Relaxed point defects in Cu8Ge3 (C2/m)

Each is one defect in a periodic cell, named by the atoms that it adds and removes. Nearby atoms may have rearranged, and its site needn't be the most stable one. Unless it was free, the lattice is the bulk crystal's, which may come from another functional.

One interstitial H atom (Cu40Ge15H), relaxed in r2SCAN with the lattice free:
56
Lattice="-8.2122 0 -0.0275 10.5042 0 -9.1733 20.5305 -9.1992 0.0686" pbc="T T T"
Ge 18.688 -7.343 -9.129
Ge 22.826 -5.532 -9.118
Ge 18.72 -3.696 -9.131
Ge 14.582 -1.886 -9.142
Ge 2.456 -0.015 -9.099
Cu 7.997 -0.015 -8.353
Cu 24.48 -7.334 -8.275
Cu 20.347 -5.548 -8.315
Cu 16.241 -3.68 -8.328
Cu 12.162 -1.894 -8.316
Cu 22.015 -7.399 -7.479
Cu 17.897 -5.512 -7.466
Cu 13.791 -3.717 -7.48
Cu 9.697 -1.829 -7.52
Cu 5.576 -0.015 -7.503
Cu 19.528 -7.371 -6.652
Cu 15.413 -5.531 -6.653
Cu 11.307 -3.697 -6.667
Cu 7.209 -1.857 -6.693
Cu 3.12 -0.015 -6.638
Ge 17.058 -7.354 -5.873
Ge 12.948 -5.553 -5.889
Ge 8.841 -3.676 -5.903
Ge 4.739 -1.874 -5.914
Ge 0.625 -0.015 -5.93
Cu 14.668 -7.369 -4.965
Cu 10.566 -5.518 -4.998
Cu 6.46 -3.711 -5.012
Cu 2.35 -1.859 -5.006
Cu -1.749 -0.015 -5.038
Cu 4.03 -0.015 -4.163
Cu 20.447 -7.372 -4.095
Cu 16.342 -5.518 -4.112
Cu 12.236 -3.711 -4.126
Cu 8.129 -1.857 -4.136
Ge 18.057 -7.326 -3.253
Ge 5.739 -1.903 -3.294
Ge 13.975 -5.543 -3.198
Ge 9.869 -3.685 -3.212
Ge 1.658 -0.015 -3.244
Cu 7.401 -3.683 -2.451
Cu 3.284 -1.866 -2.468
Cu -0.826 -0.015 -2.534
Cu 15.602 -7.362 -2.427
Cu 11.507 -5.546 -2.437
Cu -3.35 -0.015 -1.751
Cu 13.129 -7.403 -1.587
Cu 9.014 -5.534 -1.629
Cu 4.908 -3.695 -1.643
Cu 0.81 -1.826 -1.629
H -1.893 -0.015 -1.011
Cu 10.679 -7.352 -0.785
Cu 6.57 -5.514 -0.784
Cu 2.464 -3.714 -0.798
Cu -1.639 -1.876 -0.826
Cu -5.678 -0.015 -0.811

One interstitial N atom (Cu48Ge18N), relaxed in r2SCAN with the lattice free:
67
Lattice="8.2375 3.6671 -0.0205 -4.1245 9.1808 -0.0128 10.0145 -1.8604 9.242" pbc="T T T"
Ge -0.001 3.663 0.033
Cu 5.755 3.66 0.777
Cu 1.623 5.506 0.82
Cu 5.737 7.323 0.765
Cu 1.635 9.198 0.767
Cu 5.76 10.998 0.795
Cu 1.628 1.845 0.854
Cu 3.298 7.364 1.595
Cu -0.822 9.161 1.63
Cu 3.29 11.014 1.611
Cu 3.299 3.67 1.664
Cu 7.423 5.458 1.667
Cu 7.432 9.194 1.679
Cu 9.067 3.616 2.432
Cu 4.932 1.825 2.461
Cu 4.943 5.517 2.466
Cu 9.034 7.323 2.537
Cu 0.844 7.386 2.457
Cu 4.936 9.174 2.461
Ge 6.609 7.333 3.14
Ge 6.551 3.665 3.247
Ge 2.474 5.506 3.223
Ge 2.435 9.211 3.237
Ge 6.564 10.995 3.243
Ge 2.49 1.8 3.254
Cu 8.39 5.355 4.147
Cu 4.003 7.353 4.059
Cu 8.378 9.286 4.134
Cu 4.171 -0.013 4.179
Cu 8.242 1.859 4.151
Cu 4.171 3.637 4.151
Cu 5.817 1.827 5.046
Cu 5.741 5.381 5.044
Cu 10.017 7.308 4.952
Cu 5.724 9.314 5.043
Cu 10 3.564 5.053
N 6.316 7.352 5.07
Cu 9.954 11.061 5.056
Ge 7.543 3.658 5.947
Ge 11.675 5.477 5.94
Ge 11.604 9.12 5.925
Ge 7.488 0.04 5.96
Ge 11.673 1.787 5.971
Ge 7.93 7.297 6.06
Cu 13.288 3.657 6.742
Cu 9.217 5.373 6.726
Cu 4.978 7.333 6.687
Cu 13.297 7.321 6.731
Cu 9.196 9.223 6.721
Cu 9.174 1.827 6.781
Cu 14.923 5.503 7.548
Cu 10.795 7.303 7.543
Cu 10.85 -0.013 7.608
Cu 14.948 1.824 7.553
Cu 10.836 3.622 7.577
Cu 6.737 5.472 7.578
Cu 8.378 -0.017 8.413
Cu 12.473 5.487 8.399
Cu 8.331 7.323 8.449
Cu 12.482 9.153 8.358
Cu 12.501 1.832 8.451
Cu 8.386 3.614 8.462
Ge 14.129 3.644 9.22
Ge 10.013 5.476 9.217
Ge 5.872 7.318 9.174
Ge 14.13 7.335 9.206
Ge 10 9.154 9.208

One interstitial B atom (BCu48Ge18), relaxed in r2SCAN with the lattice free:
67
Lattice="8.2038 3.6818 -0.0197 -4.0885 9.1747 -0.0402 9.9742 -1.8661 9.3204" pbc="T T T"
Ge 0.002 7.329 -0.014
Ge 4.082 9.19 -0.042
Ge 0.006 10.996 -0.041
Cu 1.614 1.835 0.834
Cu 5.705 3.653 0.771
Cu 1.636 5.513 0.822
Cu 5.69 7.324 0.754
Cu 1.635 9.17 0.8
Cu 5.716 11.026 0.777
Cu -0.806 5.548 1.641
Cu 7.374 5.456 1.62
Cu -0.832 9.164 1.64
Cu 3.261 11.023 1.614
Cu 3.273 3.657 1.66
Cu 3.286 7.344 1.675
Cu 4.884 9.207 2.434
Cu 4.89 1.8 2.498
Cu 8.989 3.666 2.485
Cu 4.892 5.481 2.451
Cu 9.04 7.345 2.48
Cu 0.804 7.359 2.492
Ge 6.609 7.365 2.993
Ge 6.515 11.013 3.237
Ge 6.494 3.655 3.254
Ge 2.45 5.516 3.279
Ge 10.624 5.491 3.275
Ge 2.442 9.162 3.277
Cu 8.189 1.869 4.185
Cu 4.114 3.605 4.169
Cu 12.336 3.652 4.218
Cu 8.208 5.467 4.192
Cu 4.194 7.325 4.215
Cu 8.265 9.207 4.171
B 6.187 7.279 4.976
Cu 9.953 7.29 5.008
Cu 5.775 1.82 5.083
Cu 9.902 3.63 5.073
Cu 5.719 5.286 5.109
Cu 1.747 7.331 5.067
Cu 5.747 9.316 5.052
Ge 7.469 0.02 6.018
Ge 11.631 1.797 6.023
Ge 7.509 3.636 6.014
Ge 11.616 5.465 5.994
Ge 11.575 9.084 5.992
Ge 7.835 7.303 6.144
Cu 5.009 7.304 6.706
Cu 9.143 1.837 6.814
Cu 13.234 3.646 6.785
Cu 9.183 5.391 6.815
Cu 13.248 7.271 6.818
Cu 9.182 9.202 6.778
Cu 10.794 -0.025 7.645
Cu 14.888 1.816 7.601
Cu 10.794 3.63 7.631
Cu 6.694 5.457 7.63
Cu 14.875 5.479 7.628
Cu 10.777 7.282 7.632
Cu 12.44 9.141 8.424
Cu 8.348 -0.039 8.463
Cu 12.452 1.82 8.503
Cu 8.339 3.607 8.503
Cu 12.435 5.466 8.488
Cu 8.32 7.303 8.513
Ge 5.854 7.303 9.239
Ge 9.982 1.801 9.3
Ge 14.066 3.63 9.279

One interstitial Fe atom (Cu48FeGe18, net moment 2.5 μB), relaxed in r2SCAN with the lattice free:
67
Lattice="7.4702 3.8469 0.3333 -3.7475 9.5844 0.7965 -5.8583 -8.7777 9.2362" pbc="T T T"
Ge 0.138 3.644 0.556
Ge 3.661 9.595 0.82
Cu 5.002 3.769 1.034
Ge -3.723 9.447 0.957
Ge 0.129 7.416 1.119
Cu 1.575 1.525 1.347
Cu 1.183 9.674 1.424
Cu 2.462 3.948 1.516
Cu 5.092 7.542 1.497
Cu -2.292 7.415 1.767
Cu -0.903 1.582 1.853
Cu 2.525 7.481 2.043
Cu -0.767 5.364 2.346
Cu 3.895 1.883 2.412
Cu 2.676 11.289 2.635
Cu 0.476 -0.464 2.716
Cu 4.103 5.526 2.722
Cu 0.543 3.252 3.037
Cu -3.352 5.414 2.971
Cu -0.785 9.123 3.032
Ge -2.055 -0.379 3.245
Ge 1.902 5.141 3.646
Ge -1.941 3.354 3.668
Cu 0.556 7.125 3.65
Ge 1.893 1.328 3.854
Cu -0.611 -2.422 4.024
Ge 1.596 9.342 3.954
Cu -4.491 3.429 4.208
Fe -0.585 1.323 4.426
Ge -1.799 7.145 4.352
Cu -3.259 -2.458 4.53
Cu -0.39 5.042 4.839
Cu -3.154 1.325 4.924
Cu 0.943 -0.735 5.203
Cu -2.91 5.146 5.455
Cu 1.023 3.057 5.555
Cu -1.688 -0.701 5.709
Cu -5.547 1.496 5.69
Ge 3.295 -1.023 5.963
Cu -5.49 5.176 6.042
Cu -1.542 3.097 6.182
Ge -4.118 -0.573 6.343
Ge -0.159 -2.688 6.484
Cu 2.271 1.074 6.509
Ge -4.011 3.175 6.736
Ge -0.176 1.05 6.914
Cu -2.768 -2.677 7.016
Cu -6.433 3.136 7.353
Ge -0.122 4.822 7.351
Cu -2.625 1.132 7.486
Cu -1.231 -4.67 7.733
Cu 1.363 -0.994 7.704
Cu -6.162 -1.054 7.802
Cu -4.741 -7.028 8.01
Cu -2.538 4.823 7.956
Cu -3.642 -4.852 8.164
Cu -1.21 -0.955 8.208
Cu -5.117 1.193 8.155
Cu -4.785 -2.947 8.793
Cu -3.696 -0.764 8.831
Cu -1.112 2.825 8.756
Cu 0.243 -2.979 8.964
Ge -2.31 -6.707 9.145
Cu -7.235 -3.085 9.123
Cu -3.591 2.862 9.308
Ge -2.288 -2.951 9.485
Cu -7.075 0.586 9.687

One interstitial C atom (CCu48Ge18), relaxed in r2SCAN with the lattice free:
67
Lattice="8.2119 3.6772 -0.039 -4.1061 9.1935 -0.0047 9.9605 -1.8591 9.2342" pbc="T T T"
Ge 0.01 3.668 0.007
Ge 0.016 7.353 -0.001
Ge 4.135 9.18 0.021
Ge 0.009 11.023 -0.014
Ge 4.125 12.836 -0.034
Cu 1.654 1.822 0.795
Cu 5.737 3.692 0.752
Cu 1.629 5.483 0.774
Cu 5.738 7.336 0.796
Cu 1.687 9.177 0.781
Cu 5.754 11.023 0.811
Cu 3.29 3.672 1.637
Cu 7.426 5.478 1.602
Cu 3.284 7.327 1.625
Cu -0.776 9.207 1.642
Cu 7.402 9.172 1.648
Cu 3.282 11.032 1.626
Cu 9.048 3.673 2.442
Cu 4.942 5.475 2.441
Cu 4.919 1.91 2.485
Cu 0.849 3.65 2.485
Cu 0.83 7.298 2.493
Cu 5.003 9.173 2.531
Ge 6.571 3.665 3.247
Ge 2.44 5.511 3.244
Ge 6.637 7.253 3.229
Ge 2.183 9.199 3.178
Ge 6.646 11.092 3.222
Ge 2.466 1.826 3.274
Cu 8.348 1.945 4.147
Cu 8.215 9.132 4.128
Cu 4.127 3.721 4.167
Cu 12.356 3.692 4.21
Cu 8.304 5.479 4.158
Cu 4.243 7.175 4.154
C 3.824 9.157 4.245
Cu 9.949 3.676 5.047
Cu 9.917 7.351 5.015
Cu 5.821 9.149 5.033
Cu 9.847 10.897 5.04
Cu 5.758 1.939 5.075
Cu 5.873 5.447 5.06
Ge 11.591 1.78 5.948
Ge 11.608 5.519 5.943
Ge 7.517 7.32 5.934
Ge 11.645 9.171 5.934
Ge 7.563 3.656 5.972
Ge 7.424 -0.033 6.15
Cu 13.237 3.65 6.674
Cu 9.163 5.505 6.731
Cu 13.252 7.365 6.739
Cu 9.137 9.119 6.733
Cu 9.156 1.823 6.77
Cu 5.059 7.288 6.768
Cu 14.872 1.767 7.524
Cu 10.79 3.654 7.547
Cu 10.767 -0.051 7.553
Cu 6.678 1.867 7.571
Cu 6.7 5.471 7.587
Cu 10.789 7.334 7.567
Cu 8.355 -0.02 8.425
Cu 12.437 1.797 8.377
Cu 12.451 5.478 8.367
Cu 8.328 7.31 8.407
Cu 12.442 9.154 8.391
Cu 8.35 3.667 8.454
Ge 14.065 3.644 9.193

One interstitial Zn atom (Cu48Ge18Zn), relaxed in r2SCAN with the lattice free:
67
Lattice="7.4899 3.8002 -0.4972 -3.8774 9.7923 -0.7261 9.0035 -2.8785 9.8625" pbc="T T T"
Ge 0.096 7.534 -0.308
Cu 1.23 9.714 -0.317
Ge 0.033 3.784 -0.199
Cu 5.081 7.74 -0.106
Cu 4.959 4.026 0.046
Ge 3.812 1.863 0.15
Cu -2.374 7.8 0.277
Cu 2.572 11.792 0.4
Cu 2.653 7.886 0.614
Cu 1.648 5.539 0.721
Cu 1.462 1.865 0.834
Cu 6.519 5.748 1.004
Cu -0.873 9.662 1.125
Cu -0.854 5.782 1.274
Cu 4.231 9.759 1.405
Cu 4.065 5.967 1.575
Cu 8.095 7.63 1.84
Cu 3.125 3.656 1.901
Cu 8.004 3.835 1.967
Cu 0.666 7.552 2.144
Ge 5.584 11.703 2.268
Ge 5.675 7.762 2.358
Ge 2.009 9.667 2.396
Cu 4.493 1.731 2.694
Ge 5.514 4.102 2.771
Ge 9.473 5.611 2.847
Ge 2.153 5.639 3.189
Cu 3.419 7.827 3.214
Cu 7.074 9.628 3.271
Cu 7.088 5.895 3.512
Cu 6.966 2.209 3.575
Cu 4.376 10.208 3.929
Cu 3.704 -0.372 4.285
Cu 8.659 7.701 4.328
Cu 3.698 3.187 4.48
Cu 1.34 7.448 4.583
Zn 5.652 8.293 4.924
Cu 5.526 4.779 5.197
Cu 5.431 1.136 5.276
Cu 9.401 2.654 5.494
Ge 10.449 4.954 5.463
Ge 3.103 5.075 5.882
Ge 7.165 6.486 5.984
Ge 7.018 2.842 6.082
Ge 6.986 -0.972 6.329
Ge 10.883 0.76 6.372
Cu 11.883 3.131 6.365
Cu 4.576 6.834 6.688
Cu 9.629 6.813 6.714
Cu 8.363 8.781 6.701
Cu 4.602 3.007 6.846
Cu 8.555 4.574 7.063
Cu 8.477 0.883 7.161
Cu 13.416 1.146 7.324
Cu 6.012 1.036 7.747
Cu 6.059 4.92 7.676
Cu 10.965 8.774 7.817
Cu 11.025 5.019 7.939
Cu 10.04 2.668 8.045
Cu 9.938 -1.105 8.185
Cu 7.684 6.744 8.476
Cu 7.528 2.88 8.632
Ge 12.591 10.67 8.641
Cu 7.495 -0.914 8.82
Ge 12.604 6.861 8.803
Ge 12.499 3.087 8.895
Cu 11.498 0.798 9.047

One interstitial F atom (Cu48FGe18), relaxed in r2SCAN with the lattice free:
67
Lattice="8.1668 3.6809 -0.0021 -4.1037 9.2467 0.1133 9.9068 -1.7743 9.277" pbc="T T T"
Ge 0.012 3.662 0.045
Ge -0.003 7.382 0.086
Ge 4.046 9.258 0.096
Ge 4.12 12.905 0.18
Cu 1.66 1.815 0.837
Cu 5.717 3.64 0.753
Cu 1.603 5.508 0.855
Cu 5.716 7.343 0.867
Cu -2.456 7.366 0.904
Cu 1.598 9.234 0.942
Cu 3.245 7.355 1.618
Cu 3.275 3.635 1.679
Cu 7.388 5.481 1.659
Cu -0.811 9.22 1.777
Cu 7.351 9.193 1.764
Cu 3.26 11.065 1.789
Cu 4.935 5.423 2.403
Cu 4.916 1.821 2.526
Cu 9.002 3.645 2.532
Cu 8.969 7.304 2.53
Cu 4.884 9.189 2.537
Cu 0.827 7.39 2.613
Ge 2.466 1.8 3.313
Ge 6.515 3.668 3.277
Ge 2.363 5.443 3.264
Ge 6.552 7.266 3.294
Ge 6.511 11.064 3.303
Ge 2.469 9.226 3.422
Cu 4.002 7.067 3.933
Cu 4.166 0.018 4.208
Cu 8.161 1.852 4.208
Cu 4.11 3.774 4.205
Cu 8.269 5.471 4.222
Cu 8.251 9.191 4.248
Cu 5.705 2.02 5.119
Cu 9.893 3.637 5.109
Cu 5.824 5.55 5.131
Cu 9.867 7.401 5.123
Cu 1.729 7.47 5.171
Cu 6.067 9.754 5.265
F 4.746 8.261 5.363
Ge 7.5 3.763 6.041
Ge 11.529 5.635 6.019
Ge 7.508 7.387 6.031
Ge 7.289 0.317 6.113
Ge 11.714 1.997 6.075
Ge 11.533 9.31 6.056
Cu 4.974 3.833 6.826
Cu 13.135 3.845 6.844
Cu 9.119 5.578 6.822
Cu 9.08 9.28 6.824
Cu 9.057 1.933 6.871
Cu 5.114 7.328 7.167
Cu 14.826 1.931 7.525
Cu 10.769 0.078 7.629
Cu 10.712 3.751 7.655
Cu 6.682 5.536 7.7
Cu 14.72 5.732 7.75
Cu 10.677 7.469 7.661
Cu 8.288 0.076 8.431
Cu 12.4 1.908 8.491
Cu 8.309 3.758 8.549
Cu 12.291 5.648 8.503
Cu 8.265 7.43 8.537
Cu 12.306 9.246 8.575
Ge 13.984 3.747 9.271
Ge 9.87 9.284 9.354

One interstitial He atom (Cu48Ge18He), relaxed in r2SCAN with the lattice free:
67
Lattice="7.9264 3.6372 -0.1536 -4.0139 9.2139 -0.9153 9.8734 -2.7213 10.3748" pbc="T T T"
Ge 3.96 9.17 -0.69
Ge 0.005 3.684 -0.321
Ge 7.953 3.645 -0.109
Cu 1.513 9.272 -0.016
Cu -2.432 7.441 0.117
Cu 5.539 7.411 0.285
Cu 1.564 5.588 0.36
Cu 5.533 3.725 0.59
Cu 1.571 1.903 0.699
Cu 3.098 11.16 0.831
Cu -0.872 9.336 0.852
Cu 3.098 7.511 1.093
Cu -0.834 5.689 1.204
Cu 7.076 5.591 1.389
Cu 3.135 3.824 1.456
Cu 0.726 7.562 1.826
Cu 4.696 9.365 1.818
Cu 0.731 3.881 2.12
Cu 4.66 5.751 2.082
Cu 4.684 2.036 2.361
Cu 8.686 3.805 2.394
Ge 2.147 9.532 2.493
Ge 6.25 11.25 2.477
Ge 6.264 7.61 2.76
Ge 2.195 5.753 2.888
Ge 6.228 3.92 3.126
Ge 2.277 2.086 3.178
Cu 3.564 7.793 3.546
Cu 7.834 5.732 3.824
Cu 3.866 3.924 3.915
Cu 3.832 0.294 4.245
Cu 7.849 2.066 4.214
Cu 5.529 9.304 4.315
Cu 8.177 8.141 4.367
He 5.141 6.272 4.662
Cu 10.017 9.855 5.074
Cu 9.939 6.23 5.358
Cu 6.069 4.193 5.516
Cu 9.986 2.522 5.742
Cu 5.981 0.681 5.794
Ge 11.593 8.018 6.127
Ge 7.548 6.207 6.189
Ge 11.543 4.385 6.436
Ge 7.616 2.518 6.563
Ge 11.567 0.748 6.722
Cu 9.084 8.149 6.825
Ge 7.671 -1.08 6.854
Cu 5.156 6.282 7.096
Cu 9.12 4.465 7.185
Cu 13.091 6.25 7.191
Cu 13.123 2.581 7.451
Cu 9.177 0.778 7.616
Cu 10.669 6.359 7.813
Cu 6.736 4.504 7.969
Cu 14.668 4.473 8.109
Cu 10.722 2.71 8.196
Cu 14.697 0.797 8.429
Cu 10.723 -1.028 8.479
Cu 8.282 6.426 8.693
Cu 12.253 8.222 8.668
Cu 8.308 2.754 9.03
Cu 12.258 4.572 8.957
Cu 16.244 2.713 9.216
Cu 12.254 0.888 9.255
Ge 9.812 8.341 9.326
Ge 9.85 4.651 9.709
Ge 13.833 2.785 9.96
